Relaxed surfaces of Cu2ZnSnTeSe3 (P1)

Miller indices refer to the conventional cell with roughly a = 5.8 Å, b = 5.8 Å, c = 7.1 Å, alpha = 65.9°, beta = 65.9°, gamma = 90.0°. A slab's termination, or an adsorbate's site, needn't be the most stable one. Unless it was free, the lattice is the bulk crystal's, which may come from another functional.

A (100) slab (6 Cu, 9 Se, 3 Sn, 3 Te and 3 Zn atoms), relaxed in r2SCAN+rVV10 with the first 10 atoms held:
24
Lattice="5.7758 0 0 2.8766 6.4441 0 0 0 29.2798" pbc="T T F"
Cu 5.736 2.476 11.797
Te 7.179 4.517 12.311
Zn 2.858 0.078 13.16
Se 4.457 1.859 13.744
Sn 2.98 3.869 14.474
Se 4.436 5.895 15.14
Cu 5.902 1.321 15.6
Se 7.181 3.185 16.421
Cu 5.761 5.054 16.969
Te 4.327 0.651 17.482
Te 1.437 1.93 7.077
Zn 6.141 3.712 8.539
Se 7.358 5.772 8.509
Sn 2.932 1.235 9.212
Se 4.324 3.294 10.042
Cu 2.934 5.251 10.397
Se 1.402 0.618 11.254
Zn 2.824 2.605 18.336
Se 4.442 4.421 18.896
Sn 2.974 6.436 19.666
Se 1.485 2.099 20.366
Cu 6.154 4.377 20.458
Cu 3.058 0.656 21.147
Se 7.536 5.662 21.811

A (100) slab (12 Cu, 18 Se, 6 Sn, 6 Te and 6 Zn atoms), relaxed in r2SCAN+rVV10 with the first 22 atoms held:
48
Lattice="7.057 0 0 2.3482 10.5484 0 0 0 29.7937" pbc="T T F"
Se 5.82 4.262 11.764
Se 3.466 9.536 11.764
Cu 2.245 1.046 12.311
Cu 6.947 6.32 12.311
Te 4.697 0.56 12.825
Te 2.342 5.834 12.825
Zn 5.939 2.696 13.674
Zn 3.584 7.971 13.674
Se 1.16 1.962 14.258
Se 5.863 7.236 14.258
Sn 2.393 4.13 14.988
Sn 7.096 9.404 14.988
Se 4.837 3.626 15.654
Se 2.483 8.901 15.654
Cu 1.258 0.423 16.114
Cu 5.96 5.697 16.114
Se 3.481 0.015 16.935
Se 8.184 5.29 16.935
Cu 4.609 2.074 17.482
Cu 2.254 7.348 17.482
Te 7.061 1.588 17.996
Te 4.706 6.862 17.996
Te 7.075 4.8 7.508
Te 4.734 9.786 7.525
Cu 2.65 10.198 8.713
Zn 3.205 1.126 9.027
Se 5.641 1.113 9.008
Se 3.583 6.095 8.956
Zn 8.282 6.459 9.02
Sn 6.974 3.246 9.716
Sn 4.696 8.205 9.864
Se 2.333 2.676 10.541
Se 7.2 7.945 10.535
Cu 3.618 4.727 10.921
Cu 8.371 10.075 10.869
Zn 1.147 3.747 18.936
Zn 5.889 9.006 18.907
Se 3.483 3.035 19.36
Se 8.192 8.31 19.365
Sn 4.8 5.139 20.184
Sn 9.351 10.495 20.249
Cu 1.55 6.509 20.799
Se 4.825 10.092 20.828
Cu 4.113 1.397 20.881
Se 7.193 4.633 20.939
Cu 4.206 8.051 21.578
Se 5.844 0.799 22.245
Se 3.437 6.026 22.153

A (010) slab (6 Cu, 9 Se, 3 Sn, 3 Te and 3 Zn atoms), relaxed in r2SCAN+rVV10 with the first 10 atoms held:
24
Lattice="5.7781 0 0 -2.8872 6.4393 0 0 0 29.2799" pbc="T T F"
Se -1.466 5.816 11.794
Cu 2.851 3.972 12.313
Te 4.228 1.902 12.89
Cu -0.038 6.349 13.665
Se 1.534 4.617 14.225
Sn 0.103 2.588 14.983
Se 1.609 0.585 15.607
Zn 3.013 5.15 16.133
Se -1.441 3.247 16.967
Cu 2.876 1.403 17.486
Te -1.121 4.382 7.283
Cu 2.925 5.834 8.119
Cu 3.221 3.052 8.823
Se 4.326 0.816 9.076
Sn -0.012 5.163 9.736
Se 1.557 3.193 10.432
Zn 0.094 1.263 10.987
Te 1.38 5.766 18.054
Cu -0.124 3.873 18.93
Se 1.465 2.071 19.3
Sn 0.124 0 20.203
Zn 3.371 2.443 20.725
Se -1.244 4.518 20.923
Se 4.408 0.777 22.038

A (011) slab (6 Cu, 9 Se, 3 Sn, 3 Te and 3 Zn atoms), relaxed in r2SCAN+rVV10 with the first 10 atoms held:
24
Lattice="5.7781 0 0 -2.8623 6.4605 0 0 0 29.1185" pbc="T T F"
Cu -0.015 5.25 11.667
Se 1.53 0.707 12.296
Zn 3.01 2.553 13.012
Te 1.362 4.472 13.67
Sn 0.099 0.097 14.375
Se 4.334 2.081 15.035
Cu -0.017 3.899 15.73
Se -1.257 5.858 16.352
Cu 2.872 1.392 16.823
Se 1.555 3.31 17.452
Se -1.342 4.573 7.289
Te 1.281 1.938 8.293
Zn -0.243 6.237 8.534
Sn 2.96 3.9 9.179
Se 1.578 5.958 10.034
Cu 0.09 1.421 10.476
Se -1.304 3.251 11.202
Zn 3.036 5.138 18.14
Te 4.279 0.647 18.85
Sn 0.22 2.709 19.599
Se -1.363 4.726 20.178
Cu 2.482 0.49 20.556
Cu 2.884 3.326 21.098
Se 1.261 1.978 21.862

A (110) slab (8 Cu, 12 Se, 4 Sn, 4 Te and 4 Zn atoms), relaxed in r2SCAN+rVV10 with the first 16 atoms held:
32
Lattice="7.057 0 0 0.0096 8.1523 0 0 0 25.2743" pbc="T T F"
Zn 1.236 2.138 10.503
Cu 1.258 6.006 10.486
Cu 4.609 8.15 10.496
Sn 4.748 4.08 10.609
Te 7.061 8.101 11.202
Se 3.515 1.941 11.42
Se 0.134 4.113 11.443
Se 3.481 6.212 11.379
Cu 3.612 1.929 13.831
Cu 6.963 4.073 13.842
Zn 3.6 6.213 13.848
Sn 0.045 0.003 13.955
Te 2.358 4.023 14.547
Se 5.836 2.134 14.725
Se 2.489 0.036 14.789
Se 5.879 6.016 14.765
Sn 2.317 0.161 6.636
Cu 5.965 1.985 7.844
Te 4.682 4.133 7.769
Cu 2.188 4.239 7.84
Zn 5.936 6.372 7.845
Se 4.601 0.141 8.074
Se 1.195 2.158 8.055
Se 1.213 6.309 8.065
Zn 5.861 2.023 17.239
Cu 5.907 5.998 17.214
Cu 2.251 8.079 17.232
Sn 2.333 4.052 17.335
Se 1.128 1.9 18.092
Se 4.795 4.066 18.124
Se 1.081 6.169 18.086
Te 4.647 8.027 18.071

A (112) slab (8 Cu, 12 Se, 4 Sn, 4 Te and 4 Zn atoms), relaxed in r2SCAN+rVV10 with the first 16 atoms held:
32
Lattice="7.0881 0 0 0.0058 8.1523 0 0 0 25.229" pbc="T T F"
Se 1.086 1.95 10.533
Te 4.841 4.033 10.471
Se 1.115 6.22 10.484
Se 4.655 0.046 10.678
Cu 2.315 0.007 11.254
Cu 5.93 1.939 11.421
Sn 2.259 4.089 11.427
Zn 5.911 6.224 11.41
Se 5.82 2.147 13.814
Te 2.464 8.112 13.802
Se 5.797 6.029 13.864
Se 2.278 4.125 14.009
Cu 7.026 4.086 14.585
Zn 3.528 2.151 14.741
Sn 6.964 0.016 14.758
Cu 3.553 6.019 14.752
Te 0.08 8.116 7.043
Se 3.451 2.15 7.212
Se 3.4 6.023 7.244
Se 6.99 4.142 7.356
Cu 4.705 4.116 7.898
Zn 1.128 2.187 8.042
Sn 4.596 8.147 8.048
Cu 1.148 5.993 8.057
Se 3.563 1.941 17.176
Te 6.987 3.947 17.207
Se 3.583 6.039 17.164
Cu 1.267 1.892 17.413
Zn 1.246 6.068 17.417
Cu 4.705 8.065 17.374
Se 7.052 8.104 17.4
Sn 4.493 3.985 18.674

A (101) slab (6 Cu, 9 Se, 3 Sn, 3 Te and 3 Zn atoms), relaxed in r2SCAN+rVV10 with the first 10 atoms held:
24
Lattice="5.7758 0 0 2.8517 6.4568 0 0 0 29.3419" pbc="T T F"
Se 7.263 5.783 11.88
Cu 2.812 3.815 12.301
Se 1.533 1.886 12.973
Cu 2.978 0.077 13.653
Te 4.255 4.625 14.243
Sn 5.832 2.505 15.019
Se 4.257 0.536 15.638
Zn 2.81 5.146 16.357
Se 1.512 3.185 17.041
Cu 2.836 1.217 17.462
Se 6.867 4.297 7.57
Cu 2.717 5.722 8.132
Cu 2.638 3.189 8.904
Te 1.48 0.831 9.014
Sn 5.845 5.101 9.827
Se 4.283 3.136 10.524
Zn 5.776 1.227 11.188
Se 4.393 5.746 18.109
Cu 5.898 3.996 18.852
Te 4.353 2.014 19.349
Sn 2.941 6.303 20.226
Se 7.064 4.472 20.87
Zn 2.383 2.356 20.967
Se 1.486 0.548 22.165

A (1-11) slab (8 Cu, 12 Se, 4 Sn, 4 Te and 4 Zn atoms), relaxed in r2SCAN+rVV10 with the first 16 atoms held:
32
Lattice="7.0585 0 0 0.033 8.1874 0 0 0 25.2096" pbc="T T F"
Cu 1.307 2.051 10.472
Cu 4.658 4.193 10.471
Sn 4.714 8.112 10.506
Zn 1.184 6.141 10.629
Se 2.378 4.073 11.238
Se 2.243 0.035 11.393
Te 5.983 2.198 11.352
Se 5.924 6.017 11.409
Cu 2.292 0.108 13.801
Sn 2.347 4.026 13.836
Cu 6.032 6.152 13.803
Zn 5.876 2.055 13.959
Se 0.044 8.175 14.569
Se 3.558 1.931 14.739
Se 6.968 4.137 14.723
Te 3.65 6.3 14.683
Sn 7.045 4.062 6.557
Cu 7.03 0.215 7.842
Cu 3.662 6.171 7.805
Se 4.701 0.075 7.87
Zn 3.509 2.189 7.855
Se 4.788 4.163 8.046
Te 1.195 6.237 7.985
Se 1.173 2.168 8.057
Sn 0.032 0.002 17.199
Cu 3.701 2.145 17.169
Cu 7.025 4.17 17.175
Zn 3.568 6.157 17.354
Se 4.772 4.117 17.826
Se 4.646 0.087 18.005
Se 1.201 6.067 18.063
Te 1.323 2.246 18.171

A (-111) slab (8 Cu, 12 Se, 4 Sn, 4 Te and 4 Zn atoms), relaxed in r2SCAN+rVV10 with the first 16 atoms held:
32
Lattice="7.0662 0 0 0.0292 8.1875 0 0 0 25.2311" pbc="T T F"
Te 3.573 2.181 10.467
Se 6.992 8.15 10.507
Se 3.614 6 10.556
Se 0.017 4.111 10.671
Cu 5.908 6.127 11.254
Zn 5.994 2.029 11.437
Cu 2.304 4.175 11.429
Sn 2.364 8.094 11.403
Se 2.266 4.046 13.834
Te 5.942 6.265 13.794
Se 5.955 1.896 13.883
Se 2.358 0.008 13.997
Cu 1.182 2.023 14.581
Sn 4.705 3.99 14.73
Cu 4.644 0.072 14.756
Zn 1.298 6.112 14.764
Te 1.222 6.32 7.028
Se 1.215 1.963 7.211
Se 4.635 4.109 7.247
Se 4.736 0.109 7.469
Cu 3.514 2.064 7.908
Sn 7.079 4.049 8.04
Cu 6.994 0.129 8.064
Zn 3.663 6.233 8.059
Te 1.128 1.882 17.191
Se 1.227 5.986 17.202
Se 4.81 7.977 17.173
Se 4.709 3.99 17.366
Cu 7.039 4.056 17.402
Cu 3.534 6.045 17.387
Zn 3.631 1.821 17.46
Sn 7.077 7.879 18.656

A (02-1) slab (12 Cu, 18 Se, 6 Sn, 6 Te and 6 Zn atoms), relaxed in r2SCAN+rVV10 with the first 16 atoms held:
48
Lattice="5.7781 0 0 -0.0212 16.2908 0 0 0 24.7071" pbc="T T F"
Zn 0.098 0.008 11.246
Te 1.316 10.17 11.229
Se 1.584 1.952 11.342
Se 1.509 6.214 11.313
Cu 5.715 8.034 11.332
Cu 5.717 12.316 11.34
Sn 0.078 4.049 11.387
Se 1.4 14.229 11.433
Zn 2.988 6.114 13.291
Te 4.207 16.276 13.274
Cu 2.851 2.131 13.384
Se 4.475 8.058 13.387
Sn 2.969 10.155 13.432
Se 4.4 12.32 13.358
Cu 2.828 14.14 13.377
Se 4.313 4.044 13.478
Sn 5.602 8.079 6.991
Te 1.351 14.235 7.012
Se 1.545 1.993 7.13
Se 1.636 6.136 7.226
Se 1.543 10.142 7.173
Zn 0.588 4.057 7.679
Cu 0.411 0.116 7.848
Cu 0.388 12.04 7.849
Zn 2.922 10.049 9.135
Cu 2.719 1.947 9.167
Te 4.194 4.069 9.164
Se 4.353 0.137 9.306
Cu 2.824 6.277 9.274
Sn 2.89 14.228 9.263
Se 4.347 8.092 9.4
Se 4.382 12.1 9.36
Se 1.466 2.188 15.359
Te 1.422 6.082 15.369
Cu 5.741 8.154 15.441
Se 1.558 14.081 15.407
Cu 5.68 4.06 15.473
Se 1.404 10.134 15.515
Zn 5.688 12.196 15.514
Sn 0.122 16.233 15.462
Zn 3.369 2.133 16.844
Cu 3.306 9.958 16.871
Cu 3.367 14.273 16.88
Se 4.387 0.03 17.513
Se 4.591 8.145 17.504
Se 4.549 4.039 17.556
Te 4.317 12.129 17.67
Sn 2.911 6.14 17.82

A (1-10) slab (6 Cu, 9 Se, 3 Sn, 3 Te and 3 Zn atoms), relaxed in r2SCAN+rVV10 with the first 8 atoms held:
24
Lattice="7.057 0 0 2.3386 6.6912 0 0 0 24.6157" pbc="T T F"
Cu 3.596 0.04 11.216
Se 3.499 2.452 11.227
Zn 1.22 3.369 11.424
Se 8.158 5.838 11.422
Te 4.681 6.016 13.311
Cu 6.947 0.031 13.36
Se 7.175 2.429 13.4
Sn 4.732 3.263 13.366
Se 3.569 2.493 7.058
Se 8.224 5.859 7.226
Cu 1.701 3.627 7.752
Zn 3.811 0.324 7.854
Cu 4.441 3.23 9.113
Te 6.98 2.695 9.252
Se 4.793 5.683 9.343
Sn 2.403 6.635 9.309
Cu 8.222 3.448 15.333
Se 8.215 5.853 15.297
Se 3.432 2.509 15.475
Zn 5.904 6.688 15.556
Cu 4.998 3.674 16.803
Te 7.211 2.782 17.572
Se 4.821 5.882 17.553
Sn 9.364 6.666 17.553

A (023) slab (12 Cu, 18 Se, 6 Sn, 6 Te and 6 Zn atoms), relaxed in r2SCAN+rVV10 with the first 16 atoms held:
48
Lattice="5.7781 0 0 0.0784 16.3579 0 0 0 24.6777" pbc="T T F"
Cu 2.847 2.071 11.22
Se 1.53 4.089 11.213
Zn 3.01 6.068 11.31
Te 1.362 8.096 11.33
Sn 3.015 10.298 11.341
Se 1.471 12.388 11.343
Se 1.58 0.03 11.402
Cu 2.899 14.333 11.429
Se 4.471 14.316 13.249
Cu 5.788 12.298 13.256
Zn 0.172 16.294 13.346
Te 4.224 1.964 13.366
Sn 0.099 4.167 13.377
Se 4.334 6.257 13.379
Se 4.521 10.256 13.438
Cu 5.761 8.201 13.465
Te 1.29 4.178 7.041
Sn 3.189 6.351 6.971
Se 1.437 0.108 7.221
Se 1.621 12.242 7.181
Se 1.431 8.266 7.342
Cu 2.36 14.341 7.709
Zn 2.573 2.151 7.849
Cu 2.544 10.235 7.834
Zn 0.301 12.154 9.147
Cu 5.758 8.111 9.191
Se 4.491 10.189 9.193
Sn 5.774 0.048 9.336
Cu 0.09 4.253 9.284
Te 4.286 14.138 9.292
Se 4.407 2.264 9.392
Se 4.433 6.15 9.36
Se 1.539 8.122 15.232
Se 1.455 0.173 15.393
Cu 2.934 6.199 15.376
Zn 3.053 10.024 15.423
Te 1.41 12.146 15.393
Sn 3.044 14.393 15.449
Se 1.622 4.13 15.475
Cu 2.963 2.092 15.618
Cu 5.373 0.05 16.835
Zn 5.422 4.015 16.931
Cu 5.25 12.246 16.993
Se 4.359 2.016 17.506
Se 4.31 10.183 17.456
Se 4.493 14.393 17.525
Te 4.216 6.172 17.588
Sn 0.394 8.266 17.684
